Relaxed structures from a DFT study of these cases:
- an O vacancy with added 2 H near the interface of amorphous HfO2 on amorphous InGa3Zn2O8
- an O vacancy near the interface of amorphous HfO2 on amorphous InGa3Zn2O8

They can include metastable forms and reference structures, such as a clean host or a free molecule. Learned potentials proposed many of the starting structures, and made any amorphous part.

A periodic cell (Ga30H2Hf40In10O159Zn20, charge +2), relaxed in r2SCAN:
261
Lattice="11 0 0 0 11 0 0 0 25.96" pbc="T T T"
Ga 0.836 4.868 0.167
O 0.596 1.32 0.364
Ga 1.804 9.359 0.546
O 4.506 5.759 0.703
O 4.294 10.986 0.672
O 0.514 8.067 0.829
O 3.447 8.466 0.924
Zn 4.754 1.89 0.973
O 10.242 5.843 0.95
In 9.707 2.445 1.086
O 7.672 9.983 1.317
O 1.807 5.537 1.648
Zn 7.269 0.865 1.734
O 7.163 5.862 1.682
Zn 7.053 7.986 1.774
In 9.764 9.822 1.814
O 1.02 10.361 1.939
Zn 5.702 4.565 1.993
Ga 1.379 1.28 2.107
Ga 4.504 9.777 2.118
O 3.129 2.018 2.163
O 6.199 2.616 2.166
O 0.55 3.019 2.343
Ga 0.49 6.783 2.269
O 9.001 7.8 2.317
In 3.474 6.792 2.415
O 9.33 0.856 2.473
Ga 8.861 5.62 2.5
O 8.895 3.728 2.604
Zn 2.558 3.846 2.577
O 5.268 8.083 2.882
O 5.769 0.05 3.013
O 1.69 7.846 3.188
O 4.216 4.861 3.261
O 3.333 10.188 3.494
O 10.535 5.828 3.563
Zn 4.081 1.053 3.685
Zn 7.476 2.935 3.658
Ga 1.499 9.666 3.716
Ga 0.078 4.064 3.821
O 10.279 9.631 4.019
O 1.142 0.741 4.066
O 8.102 6.065 4.277
In 10.046 0.79 4.497
O 1.823 4.311 4.452
In 9.069 7.92 4.463
Ga 6.725 10.6 4.491
O 3.583 6.913 4.759
Ga 5.497 7.785 4.754
O 7.114 8.848 4.773
O 7.973 0.968 4.944
O 10.229 2.939 5.015
Ga 3.434 5.031 4.962
O 6.62 3.589 5.223
O 3.716 2 5.266
O 1.609 9.312 5.595
Ga 7.315 5.206 5.655
O 5.937 6.389 5.883
O 5.829 0.187 6.005
In 1.957 1.173 5.964
Ga 2.769 8 6.008
Zn 4.958 3.047 6.261
O 4.552 8.628 6.375
O 9.703 7.834 6.485
O 10.774 0.32 6.581
Zn 10.965 9.319 6.623
Ga 7.331 1.154 6.717
O 3.731 4.616 6.73
Ga 10.541 3.313 6.765
O 0.052 5.034 7.149
Ga 4.703 10.312 7.124
H 7.681 7.853 7.222
O 1.189 2.623 7.27
O 8.258 5.193 7.311
O 3.014 10.99 7.398
Zn 1.968 5.127 7.489
Ga 9.788 6.311 7.509
Zn 5.283 7.027 7.532
O 6.272 2.389 7.593
O 9.158 2.368 7.6
O 2.22 7.163 7.551
O 8.212 10.837 7.787
O 7.098 7.923 7.995
Ga 9.849 0.656 8.184
O 0.402 9.665 8.605
In 7.729 3.577 8.68
O 5.662 10.461 8.691
Ga 7.353 9.546 8.861
Ga 2.159 10.249 8.86
Zn 1.766 2.53 9.022
Zn 5.422 1.495 9.221
O 3.798 2.794 9.206
O 4.625 6.534 9.237
O 10.096 6.846 9.258
Ga 2.743 7.264 9.366
O 3.432 9.065 9.492
Ga 4.228 4.583 9.587
O 2.384 5.354 9.583
O 6.123 4.508 9.878
Ga 10.705 8.557 9.939
O 1.911 0.678 9.957
O 9.876 0.93 10.031
O 7.147 1.981 10.048
O 8.918 9.238 10.071
O 8.905 4.028 10.45
In 6.696 6.567 10.363
O 6.448 8.805 10.472
O 1.332 7.788 10.579
Ga 4.81 9.836 10.6
Ga 9.349 5.836 10.67
O 1.213 3.076 10.776
O 4.798 0.645 10.885
Ga 8.3 0.997 11.034
Zn 0.439 0.359 11.119
In 3.231 1.923 11.235
Ga 1.751 4.81 11.377
Zn 7.1 3.464 11.511
O 3.647 4.125 11.49
O 10.876 5.305 11.671
Ga 7.976 9.034 11.653
H 4.516 7.392 11.835
O 0.03 9.551 11.854
In 10.238 3.147 12.019
O 5.178 6.683 11.997
O 7.648 10.741 12.23
O 4.466 9.156 12.313
O 8.269 2.148 12.521
Ga 1.129 8.015 12.464
Ga 4.647 5.042 12.671
O 10.95 1.291 12.768
O 2.154 6.291 12.757
O 2.781 0.881 12.958
O 6.21 4.187 13.005
O 7.736 7.962 13.069
O 1.355 3.722 13.278
O 10.619 7.372 13.402
Zn 5.893 8.308 13.383
Zn 10.406 10.413 13.482
Zn 3.459 10.153 13.586
O 9.751 4.153 13.847
Hf 0.262 5.492 13.871
O 2.105 8.599 14.021
Hf 7.395 0.884 14.129
Hf 1.515 1.92 14.105
O 4.261 5.226 14.462
Zn 9.004 7.47 14.548
O 5.697 2.047 14.747
O 8.93 10.722 14.7
Hf 3.177 6.963 14.756
O 4.954 7.947 14.976
O 0.574 10.873 15.037
Hf 5.78 4.035 15.107
O 6.126 10.587 15.203
O 8.418 2.163 15.373
O 1.663 5.693 15.361
O 2.972 2.382 15.497
O 3.333 10.515 15.494
O 7.358 5.094 15.613
O 10.082 5.958 15.61
O 0.317 2.284 15.714
Hf 9.168 4.094 15.852
Hf 9.928 0.88 16.11
Hf 4.555 0.978 16.128
O 7.981 8.019 16.057
Hf 1.561 9.501 16.169
Hf 6.168 8.902 16.491
O 2.714 7.714 16.604
O 0.004 8.128 16.677
O 5.398 3.985 17.058
O 10.96 4.154 17.086
Hf 0.69 6.228 17.097
Hf 1.808 3.018 17.153
O 10.146 10.406 17.476
O 5.927 1.214 17.596
O 5.498 7.208 17.557
O 8.433 4.276 17.738
Hf 9.15 8.522 17.725
Hf 6.848 5.625 17.842
O 3.486 1.903 17.886
O 9.506 1.852 17.878
O 4.926 9.745 17.934
O 7.497 9.719 17.915
O 2.142 10.159 17.877
O 2.189 4.852 18.006
O 1.028 1.809 18.537
Hf 3.684 8.092 18.463
O 8.251 6.877 18.634
Hf 5.259 2.852 18.817
Hf 10.053 3.664 18.929
O 10.75 5.794 18.912
O 1.656 7.537 18.973
Hf 6.406 10.977 19.24
Hf 10.064 0.432 19.252
Hf 2.666 0.535 19.331
O 6.087 4.768 19.454
O 10.137 8.48 19.525
O 3.838 6.469 19.674
O 6.908 2.105 19.788
Hf 1.777 5.641 19.93
O 4.619 0.96 19.99
O 3.239 9.444 20.085
O 8.357 10.835 20.122
O 0.771 10.814 20.172
O 0.727 3.921 20.321
O 8.849 4.556 20.274
O 4.169 3.467 20.436
Hf 9.461 6.533 20.448
O 9.86 2.098 20.453
Hf 0.963 8.8 20.519
O 6.127 9.781 20.933
O 2.348 1.636 21.128
Hf 4.729 5.343 21.204
Hf 7.585 3.286 21.282
O 0.403 6.82 21.261
O 8.04 7.717 21.292
Hf 0.543 2.311 21.544
O 2.648 5.618 21.751
Hf 8.096 9.657 21.811
Hf 4.358 9.075 21.871
O 10.262 9.495 21.928
Hf 4.191 2.037 22.014
O 6.628 4.927 21.996
O 5.282 7.211 22.008
O 2.272 8.465 22.151
O 6.208 2.167 22.498
O 9.137 5.758 22.465
O 4.207 10.992 22.522
O 8.687 2.839 22.922
O 4.226 3.996 22.906
Hf 7.232 6.71 22.935
O 0.464 3.499 23.131
Hf 1.616 6.789 23.082
O 0.427 0.95 23.227
O 7.184 8.737 23.479
O 8.663 10.786 23.495
Hf 10.651 10.173 23.744
Hf 9.641 4.402 23.86
O 3.158 1.741 24.029
O 0.31 8.225 23.97
O 4.267 8.949 24.009
Hf 7.091 2.225 24.402
O 5.779 5.987 24.444
O 3.083 6.379 24.406
O 0.291 5.811 24.509
Hf 3.917 10.886 24.563
O 6.058 0.338 24.682
Hf 1.25 2.193 24.67
O 8.458 6.613 24.723
Hf 4.117 4.5 24.793
O 8.017 3.953 25.049
O 1.922 10.306 24.958
Hf 7.48 9.98 25.148
Hf 4.632 7.477 25.334
O 5.412 3.031 25.421
Hf 10.169 7.378 25.398
O 10.649 3.506 25.52
O 2.311 3.834 25.49
O 9.587 9.434 25.513
Zn 7.188 5.516 25.777
O 8.184 1.31 25.895
O 6.281 8.402 25.953

A periodic cell (Ga30H2Hf40In10O159Zn20, charge +2), relaxed in r2SCAN:
261
Lattice="11 0 0 0 11 0 0 0 25.96" pbc="T T T"
O 6.301 8.386 0.003
Ga 0.876 4.838 0.201
O 0.641 1.329 0.376
Ga 1.837 9.352 0.552
O 4.534 5.737 0.741
O 4.306 10.981 0.671
O 0.546 8.058 0.829
O 3.474 8.45 0.929
Zn 4.783 1.884 0.982
O 10.291 5.824 0.961
In 9.746 2.429 1.083
O 7.704 9.957 1.326
Zn 7.294 0.844 1.73
O 1.853 5.501 1.689
O 7.194 5.849 1.711
Zn 7.088 7.957 1.771
In 9.806 9.816 1.802
O 1.067 10.365 1.939
Ga 1.426 1.29 2.121
Zn 5.719 4.566 2.075
Ga 4.522 9.763 2.104
O 3.179 2.02 2.187
O 6.222 2.607 2.167
Ga 0.539 6.771 2.27
O 9.044 7.777 2.297
O 0.615 3.031 2.376
O 9.357 0.85 2.464
Ga 8.915 5.592 2.506
In 3.498 6.756 2.465
O 8.919 3.711 2.559
Zn 2.654 3.834 2.706
O 5.269 8.069 2.892
O 5.803 0.028 3.01
O 1.737 7.844 3.177
O 4.263 4.886 3.398
O 3.371 10.161 3.497
Zn 7.557 2.882 3.628
O 10.604 5.806 3.568
Zn 4.098 1.013 3.695
Ga 1.534 9.658 3.725
Ga 0.184 4.069 3.871
O 10.33 9.627 3.975
O 1.192 0.741 4.073
O 8.194 6.043 4.29
In 9.119 7.922 4.429
In 10.098 0.784 4.483
Ga 6.769 10.604 4.491
O 1.912 4.253 4.583
Ga 5.47 7.843 4.742
O 7.147 8.845 4.798
O 8.031 0.95 4.939
O 3.508 6.887 4.891
O 10.261 2.941 5.003
O 6.681 3.551 5.164
Ga 3.474 5.037 5.181
O 3.735 1.952 5.28
Ga 7.265 5.202 5.583
O 1.641 9.327 5.605
O 5.915 6.406 5.774
O 5.895 0.187 6.013
In 1.96 1.183 6.003
Ga 2.769 8.021 6.118
Zn 5.079 2.932 6.171
O 9.775 7.871 6.423
O 4.574 8.675 6.373
O 10.797 0.31 6.558
Ga 7.438 1.128 6.739
Zn 0.02 9.331 6.66
Ga 10.54 3.308 6.761
O 4.076 4.539 6.894
H 7.564 8.334 6.861
Ga 4.749 10.357 7.145
O 10.782 5.082 7.15
O 1.116 2.564 7.327
O 8.044 5.25 7.318
O 3.046 10.996 7.433
Ga 9.483 6.409 7.467
Zn 5.509 7.149 7.463
O 6.315 2.333 7.573
O 9.138 2.342 7.569
O 2.154 7.364 7.729
O 7.279 8.058 7.751
O 8.295 10.804 7.804
Ga 9.922 0.65 8.192
Zn 1.117 5.759 8.264
In 7.716 3.573 8.652
O 0.427 9.755 8.651
O 5.725 10.473 8.705
Ga 4.231 4.609 8.842
Ga 7.412 9.534 8.876
Ga 2.207 10.313 8.928
O 4.677 6.595 9.042
Zn 1.762 2.611 9.064
Zn 5.428 1.541 9.199
O 3.756 2.817 9.204
O 10.233 6.796 9.173
Ga 2.955 7.365 9.476
O 2.448 5.441 9.64
O 3.493 9.17 9.618
O 6.011 4.465 9.658
Ga 10.761 8.58 9.948
O 1.95 0.757 10.013
O 9.893 0.896 10.035
O 7.192 1.957 10.027
O 8.951 9.122 10.111
O 8.849 4.054 10.444
In 6.535 6.44 10.404
O 6.475 8.747 10.423
Ga 9.285 5.87 10.622
O 1.399 7.821 10.575
O 0.981 3.227 10.701
Ga 4.913 9.897 10.665
O 4.887 0.723 10.889
Ga 8.32 0.945 11.034
Zn 0.469 0.399 11.143
In 3.315 1.953 11.271
Ga 1.744 4.812 11.403
Zn 7.059 3.379 11.457
O 10.802 5.465 11.695
Ga 7.923 8.925 11.671
O 3.426 3.979 11.751
O 5.074 6.629 11.883
O 0.079 9.56 11.865
In 10.176 3.192 12.01
O 7.699 10.654 12.218
Ga 1.25 8.069 12.437
O 4.689 9.405 12.42
O 8.226 2.094 12.518
Ga 4.63 5.021 12.554
O 10.864 1.288 12.756
O 2.07 6.299 12.805
O 2.686 0.886 12.944
O 6.192 4.13 12.922
O 7.762 7.741 13.046
H 9.826 7.672 13.005
Zn 5.736 7.979 13.181
O 1.153 3.714 13.308
O 10.667 7.531 13.464
Zn 10.36 10.419 13.471
Zn 3.528 10.228 13.623
O 9.6 4.262 13.793
Hf 0.22 5.498 13.868
O 2.165 8.623 14.009
Hf 7.326 0.849 14.102
Hf 1.401 1.892 14.104
O 4.298 5.22 14.417
O 5.607 2.049 14.691
Zn 8.355 6.774 14.722
Hf 3.192 6.931 14.737
O 8.877 10.702 14.687
O 4.981 7.907 14.945
Hf 5.821 4.045 15.013
O 0.551 10.935 15.068
O 6.083 10.631 15.263
O 8.296 2.133 15.366
O 1.639 5.695 15.356
O 2.822 2.347 15.52
O 7.416 5.151 15.463
O 3.327 10.53 15.53
O 0.038 2.393 15.596
O 10.067 5.914 15.604
Hf 9.284 3.943 15.851
Hf 9.841 0.845 16.096
Hf 4.541 1.013 16.129
O 7.881 7.943 16.139
Hf 1.561 9.508 16.162
Hf 6.114 8.914 16.476
O 2.701 7.71 16.586
O 10.998 8.135 16.686
O 5.487 3.975 16.989
O 10.995 4.159 17.121
Hf 0.704 6.26 17.105
Hf 1.795 3.038 17.177
O 10.123 10.406 17.482
O 5.91 1.218 17.6
O 8.437 4.317 17.645
O 5.445 7.205 17.558
Hf 9.129 8.52 17.716
Hf 6.838 5.662 17.822
O 9.47 1.878 17.858
O 3.487 1.95 17.904
O 7.486 9.742 17.887
O 2.135 10.135 17.882
O 2.22 4.862 18.016
O 4.916 9.736 17.971
O 1.004 1.758 18.482
Hf 3.664 8.092 18.464
O 8.236 6.885 18.657
Hf 5.277 2.875 18.793
Hf 10.021 3.684 18.93
O 10.739 5.797 18.908
O 1.638 7.526 18.961
Hf 10.062 0.451 19.237
Hf 6.4 10.972 19.238
Hf 2.668 0.525 19.331
O 6.051 4.815 19.407
O 10.127 8.473 19.52
O 3.818 6.496 19.713
O 6.909 2.122 19.781
Hf 1.769 5.64 19.939
O 4.619 0.951 19.99
O 3.215 9.45 20.093
O 8.362 10.833 20.12
O 8.799 4.567 20.235
O 0.758 10.822 20.173
O 0.718 3.902 20.287
O 9.842 2.115 20.449
O 4.203 3.46 20.436
Hf 9.456 6.536 20.443
Hf 0.952 8.799 20.523
O 6.134 9.771 20.939
O 2.347 1.648 21.109
Hf 4.731 5.338 21.204
Hf 7.606 3.261 21.302
O 0.407 6.813 21.26
O 8.042 7.706 21.304
Hf 0.537 2.306 21.546
O 2.639 5.58 21.758
Hf 8.101 9.646 21.811
Hf 4.356 9.056 21.873
O 10.276 9.476 21.927
Hf 4.204 2.024 22.003
O 6.635 4.909 21.979
O 5.295 7.195 22.028
O 2.279 8.443 22.151
O 9.144 5.724 22.448
O 6.224 2.146 22.498
O 4.206 10.975 22.515
O 8.706 2.829 22.939
O 4.244 3.983 22.907
Hf 7.245 6.685 22.944
O 0.473 3.496 23.124
Hf 1.63 6.766 23.091
O 0.437 0.939 23.223
O 7.226 8.707 23.498
O 8.68 10.771 23.492
Hf 10.668 10.155 23.743
Hf 9.647 4.409 23.886
O 3.172 1.727 24.017
O 0.318 8.202 23.968
O 4.29 8.933 24.015
Hf 7.112 2.197 24.408
O 3.108 6.366 24.411
O 0.319 5.793 24.526
O 5.803 5.965 24.465
Hf 3.932 10.873 24.559
O 6.074 0.312 24.677
Hf 1.271 2.187 24.663
O 8.501 6.539 24.724
Hf 4.147 4.481 24.797
O 1.936 10.289 24.953
O 8.032 3.921 25.073
Hf 7.502 9.966 25.157
O 5.43 3.001 25.409
Hf 10.196 7.358 25.409
Hf 4.645 7.46 25.352
O 10.676 3.495 25.522
O 2.337 3.821 25.481
O 9.611 9.417 25.512
Zn 7.199 5.48 25.809
O 8.207 1.271 25.891

A periodic cell (Ga30H2Hf40In10O159Zn20, charge +4), relaxed in HSE06:
261
Lattice="11 0 0 0 11 0 0 0 25.96" pbc="T T T"
Ga 0.808 4.93 0.105
O 0.577 1.443 0.508
Ga 1.77 9.411 0.56
O 4.382 10.96 0.669
O 4.457 5.754 0.797
Zn 4.805 1.874 0.925
O 10.209 5.893 0.911
O 0.407 8.181 0.864
O 3.384 8.479 0.944
In 9.695 2.44 1.064
O 7.694 9.975 1.279
O 1.757 5.64 1.574
Zn 7.267 0.828 1.718
O 7.141 5.822 1.68
Zn 7.052 7.97 1.723
In 9.759 9.813 1.816
Zn 5.62 4.577 2.023
O 1.011 10.4 1.966
O 3.168 1.987 2.093
Ga 4.518 9.785 2.119
Ga 1.4 1.32 2.2
O 6.16 2.648 2.173
Zn 2.606 3.875 2.17
Ga 0.441 6.84 2.233
O 8.97 7.807 2.312
O 9.34 0.858 2.49
Ga 8.862 5.608 2.454
In 3.419 6.817 2.452
O 0.786 3.149 2.586
O 8.967 3.718 2.567
O 5.256 8.089 2.857
O 5.8 0.056 3.041
O 1.659 7.849 3.208
O 3.927 4.796 3.334
O 10.517 5.868 3.527
O 3.343 10.207 3.484
Zn 4.1 1.094 3.637
Zn 7.531 2.912 3.568
Ga 1.512 9.676 3.685
Ga 0.132 4.165 3.961
O 1.119 0.738 4.08
O 10.264 9.586 4.051
O 8.113 6.042 4.233
In 9.046 7.888 4.438
In 10.042 0.782 4.503
Ga 6.74 10.627 4.534
Ga 5.536 7.799 4.693
O 3.604 6.933 4.769
O 7.129 8.865 4.78
O 8.009 0.943 4.984
O 10.265 2.992 5.1
O 6.634 3.541 5.109
Ga 3.287 5.077 5.073
O 3.636 2.008 5.228
O 1.443 4.91 5.176
Ga 7.275 5.157 5.552
O 1.661 9.383 5.574
O 5.953 6.388 5.774
O 5.856 0.249 6.049
In 1.962 1.052 5.959
Ga 2.842 8.086 5.966
Zn 5.061 2.906 6.116
O 9.963 7.51 6.425
O 4.615 8.636 6.365
O 10.704 0.177 6.516
Zn 0.648 6.08 6.535
Zn 10.959 9.234 6.514
O 3.951 4.527 6.714
Ga 7.46 1.143 6.782
Ga 10.545 3.207 6.881
Ga 4.731 10.325 7.113
O 8.111 5.147 7.235
O 1.084 2.325 7.344
Zn 5.451 7.073 7.435
O 2.027 7.227 7.401
O 3.028 10.946 7.414
O 9.096 2.189 7.582
O 6.336 2.397 7.595
O 10.796 4.823 7.756
Ga 8.908 6.724 7.793
O 8.211 10.685 7.803
Ga 9.891 0.42 8.176
O 7.265 7.604 8.261
Ga 3.571 4.606 8.517
O 0.261 9.675 8.63
In 7.819 3.611 8.663
O 5.698 10.24 8.667
Ga 2.082 10.155 8.806
O 4.444 6.309 8.949
Ga 7.378 9.376 8.856
Zn 1.832 2.319 9.024
O 3.78 2.883 9.095
Zn 5.442 1.683 9.198
Ga 2.562 7.196 9.238
O 10.001 6.843 9.301
O 3.378 8.923 9.301
O 2.053 5.337 9.507
Ga 10.944 5.229 9.637
H 10.047 2.81 9.66
O 1.977 0.521 9.986
O 9.862 0.897 9.998
O 9.703 3.665 9.968
O 7.142 2.177 10.114
Ga 10.607 8.547 10.054
O 7.131 4.915 10.16
In 6.161 6.649 10.245
O 8.824 9.211 10.151
Ga 4.74 9.838 10.362
O 1.273 7.745 10.535
O 6.351 8.727 10.558
O 4.786 0.642 10.671
O 1.372 2.915 10.803
Ga 8.289 1.073 11.008
Zn 0.453 0.344 11.106
In 3.29 1.89 11.268
O 0.138 5.155 11.53
Zn 7.223 3.623 11.634
O 3.706 3.975 11.623
Ga 1.956 4.598 11.611
Ga 7.834 9.093 11.723
O 0.036 9.51 11.83
O 4.114 9.214 12.028
O 5.151 6.682 12.062
H 4.312 8.261 12.085
In 10.381 3.134 12.156
O 7.578 10.837 12.213
O 8.416 2.246 12.444
Ga 1.193 7.976 12.438
Ga 4.709 5.017 12.66
O 0.056 1.242 12.783
O 2.208 6.258 12.822
O 2.943 0.862 13.004
O 7.92 7.827 12.975
O 6.259 4.181 13.127
O 1.379 3.643 13.339
O 10.72 7.336 13.392
Zn 10.461 10.399 13.478
Zn 6.207 7.449 13.569
Zn 3.507 10.09 13.637
O 9.783 4.209 13.849
Hf 0.33 5.491 13.887
O 2.148 8.579 13.999
Hf 7.402 0.891 14.17
Hf 1.621 1.8 14.17
O 4.299 5.239 14.475
Zn 9.158 7.509 14.572
O 8.966 10.749 14.667
O 5.726 2.047 14.8
Hf 3.198 6.944 14.755
O 5.008 7.964 14.874
O 0.621 10.853 15.031
Hf 5.746 4.022 15.178
O 6.174 10.628 15.239
O 8.473 2.184 15.357
O 1.689 5.691 15.388
O 3.044 2.388 15.527
O 3.35 10.507 15.513
O 10.116 5.963 15.613
O 7.327 5.114 15.656
O 0.412 2.235 15.75
Hf 9.15 4.138 15.862
O 8.022 8.062 16.003
Hf 9.965 0.89 16.112
Hf 4.585 0.953 16.175
Hf 1.584 9.478 16.202
Hf 6.192 8.911 16.479
O 2.773 7.741 16.592
O 0.024 8.114 16.681
O 5.401 4.018 17.135
O 10.959 4.141 17.077
Hf 0.692 6.202 17.124
Hf 1.834 3.008 17.173
O 5.532 7.218 17.539
O 10.149 10.403 17.464
O 5.955 1.233 17.622
Hf 9.158 8.52 17.724
O 8.447 4.281 17.753
O 9.539 1.85 17.873
O 3.502 1.885 17.901
Hf 6.848 5.608 17.893
O 7.495 9.696 17.907
O 4.932 9.766 17.887
O 2.143 10.153 17.896
O 2.18 4.848 18.019
Hf 3.71 8.087 18.47
O 1.056 1.814 18.562
O 8.265 6.877 18.633
Hf 5.262 2.84 18.858
Hf 10.078 3.66 18.944
O 10.765 5.778 18.933
O 1.681 7.521 18.968
Hf 6.414 10.976 19.236
Hf 10.079 0.433 19.251
Hf 2.673 0.532 19.348
O 6.146 4.725 19.53
O 10.149 8.464 19.517
O 3.864 6.447 19.661
O 6.911 2.096 19.815
Hf 1.788 5.635 19.945
O 4.625 0.965 20.002
O 3.273 9.432 20.078
O 8.361 10.823 20.094
O 0.78 10.801 20.174
O 8.885 4.557 20.304
O 9.91 2.084 20.44
O 0.742 3.919 20.355
O 4.161 3.474 20.456
Hf 9.464 6.542 20.466
Hf 0.969 8.793 20.501
O 6.12 9.779 20.907
O 2.356 1.61 21.154
Hf 4.72 5.355 21.23
Hf 7.54 3.342 21.267
O 0.409 6.828 21.27
O 8.034 7.712 21.311
Hf 0.565 2.301 21.565
O 2.658 5.659 21.762
Hf 8.07 9.662 21.787
Hf 4.362 9.088 21.884
O 10.239 9.487 21.915
Hf 4.192 2.043 22.029
O 6.603 4.961 22.048
O 5.257 7.222 22.028
O 2.271 8.491 22.135
O 4.231 0 22.549
O 6.199 2.211 22.506
O 9.12 5.787 22.52
O 8.693 2.84 22.868
O 4.192 4.001 22.913
Hf 7.203 6.742 22.96
Hf 1.621 6.832 23.083
O 0.525 3.477 23.171
O 0.403 0.967 23.278
O 7.091 8.785 23.433
O 8.629 10.791 23.465
Hf 10.608 10.186 23.712
Hf 9.678 4.357 23.801
O 0.356 8.278 24.003
O 4.197 8.948 24.039
O 3.171 1.764 24.061
Hf 7.1 2.255 24.384
O 3.046 6.361 24.446
O 0.256 5.845 24.471
O 5.721 5.992 24.498
Hf 3.937 10.898 24.578
O 6.078 0.375 24.682
Hf 1.27 2.167 24.73
Hf 4.113 4.505 24.785
O 8.366 6.795 24.764
O 8.04 4.005 24.977
O 1.925 10.447 25.039
Hf 7.458 9.962 25.113
O 5.434 3.066 25.408
Hf 10.139 7.416 25.37
Hf 4.57 7.488 25.372
O 10.653 3.531 25.526
O 9.561 9.47 25.462
O 2.32 3.827 25.597
Zn 7.202 5.529 25.763
O 8.175 1.382 25.921
O 6.215 8.432 25.954
